Relaxed structures: Y4SnTe4

Biaxial strain was applied to Y4SnTe4 in the (100) plane. Positive strain is tensile. Indices refer to the conventional cell of the ordered crystal (C2/m). The atoms and the rest of the lattice relaxed, so that the only stress is the imposed one.

Y4SnTe4 (C2/m), relaxed in PBEsol (GPAW):
{"group": "C2/m", "cell": {"a": 14.357, "b": 4.269, "c": 10.574, "beta": 120.09}, "sites": [["Sn", "2a", 0, 0, 0], ["Te", "4i", 0.0994, 0.5, 0.4042], ["Te", "4i", 0.196, 0, 0.795], ["Y", "4i", 0.0975, 0.5, 0.8998], ["Y", "4i", 0.1976, 0, 0.3026]]}

Y4SnTe4 (C2/m), -1.5% biaxial strain in the (100) plane, relaxed in r2SCAN (VASP):
{"group": "C2/m", "cell": {"a": 14.723, "b": 4.315, "c": 10.601, "beta": 119.58}, "sites": [["Sn", "2a", 0, 0, 0], ["Te", "4i", 0.1027, 0.5, 0.4057], ["Te", "4i", 0.2002, 0, 0.8011], ["Y", "4i", 0.0937, 0.5, 0.8963], ["Y", "4i", 0.1961, 0, 0.2998]]}

Y4SnTe4 (C2/m), -1.5% biaxial strain in the (100) plane, relaxed in PBEsol (GPAW):
{"group": "C2/m", "cell": {"a": 14.474, "b": 4.205, "c": 10.415, "beta": 119.72}, "sites": [["Sn", "2a", 0, 0, 0], ["Te", "4i", 0.0983, 0.5, 0.4084], ["Te", "4i", 0.1979, 0, 0.795], ["Y", "4i", 0.0977, 0.5, 0.8976], ["Y", "4i", 0.1958, 0, 0.3032]]}

Y4SnTe4 (C2/m), -0.75% biaxial strain in the (100) plane, relaxed in r2SCAN (VASP):
{"group": "C2/m", "cell": {"a": 14.677, "b": 4.348, "c": 10.682, "beta": 119.82}, "sites": [["Sn", "2a", 0, 0, 0], ["Te", "4i", 0.1033, 0.5, 0.4035], ["Te", "4i", 0.1992, 0, 0.8008], ["Y", "4i", 0.0937, 0.5, 0.8977], ["Y", "4i", 0.1971, 0, 0.2996]]}

Y4SnTe4 (C2/m), -0.75% biaxial strain in the (100) plane, relaxed in PBEsol (GPAW):
{"group": "C2/m", "cell": {"a": 14.414, "b": 4.237, "c": 10.494, "beta": 119.9}, "sites": [["Sn", "2a", 0, 0, 0], ["Te", "4i", 0.0988, 0.5, 0.4063], ["Te", "4i", 0.197, 0, 0.7949], ["Y", "4i", 0.0976, 0.5, 0.8988], ["Y", "4i", 0.1967, 0, 0.3029]]}

Y4SnTe4 (C2/m), +0.75% biaxial strain in the (100) plane, relaxed in r2SCAN (VASP):
{"group": "C2/m", "cell": {"a": 14.594, "b": 4.413, "c": 10.844, "beta": 120.31}, "sites": [["Sn", "2a", 0, 0, 0], ["Te", "4i", 0.1047, 0.5, 0.3992], ["Te", "4i", 0.1971, 0, 0.8006], ["Y", "4i", 0.0936, 0.5, 0.9002], ["Y", "4i", 0.1991, 0, 0.2992]]}

Y4SnTe4 (C2/m), +0.75% biaxial strain in the (100) plane, relaxed in PBEsol (GPAW):
{"group": "C2/m", "cell": {"a": 14.304, "b": 4.301, "c": 10.653, "beta": 120.28}, "sites": [["Sn", "2a", 0, 0, 0], ["Te", "4i", 0.1001, 0.5, 0.4021], ["Te", "4i", 0.1951, 0, 0.7952], ["Y", "4i", 0.0973, 0.5, 0.9008], ["Y", "4i", 0.1986, 0, 0.3022]]}

Y4SnTe4 (C2/m), +1.5% biaxial strain in the (100) plane, relaxed in r2SCAN (VASP):
{"group": "C2/m", "cell": {"a": 14.557, "b": 4.446, "c": 10.924, "beta": 120.56}, "sites": [["Sn", "2a", 0, 0, 0], ["Te", "4i", 0.1056, 0.5, 0.397], ["Te", "4i", 0.1962, 0, 0.8006], ["Y", "4i", 0.0935, 0.5, 0.9013], ["Y", "4i", 0.2002, 0, 0.2989]]}

Y4SnTe4 (C2/m), +1.5% biaxial strain in the (100) plane, relaxed in PBEsol (GPAW):
{"group": "C2/m", "cell": {"a": 14.254, "b": 4.333, "c": 10.732, "beta": 120.49}, "sites": [["Sn", "2a", 0, 0, 0], ["Te", "4i", 0.101, 0.5, 0.4], ["Te", "4i", 0.1942, 0, 0.7955], ["Y", "4i", 0.0971, 0.5, 0.9018], ["Y", "4i", 0.1996, 0, 0.3018]]}

Y4SnTe4 (C2/m), +1.5% biaxial strain in the (100) plane, other dimensions held, relaxed in r2SCAN (VASP):
{"group": "C2/m", "cell": {"a": 14.688, "b": 4.446, "c": 10.924, "beta": 120.43}, "sites": [["Sn", "2a", 0, 0, 0], ["Te", "4i", 0.1065, 0.5, 0.3973], ["Te", "4i", 0.1976, 0, 0.8025], ["Y", "4i", 0.0928, 0.5, 0.9002], ["Y", "4i", 0.1998, 0, 0.2983]]}

Y4SnTe4 (C2/m), +1.5% biaxial strain in the (100) plane, other dimensions held, relaxed in PBEsol (GPAW):
{"group": "C2/m", "cell": {"a": 14.411, "b": 4.333, "c": 10.732, "beta": 120.46}, "sites": [["Sn", "2a", 0, 0, 0], ["Te", "4i", 0.1023, 0.5, 0.4], ["Te", "4i", 0.1955, 0, 0.7973], ["Y", "4i", 0.0962, 0.5, 0.9007], ["Y", "4i", 0.1995, 0, 0.301]]}
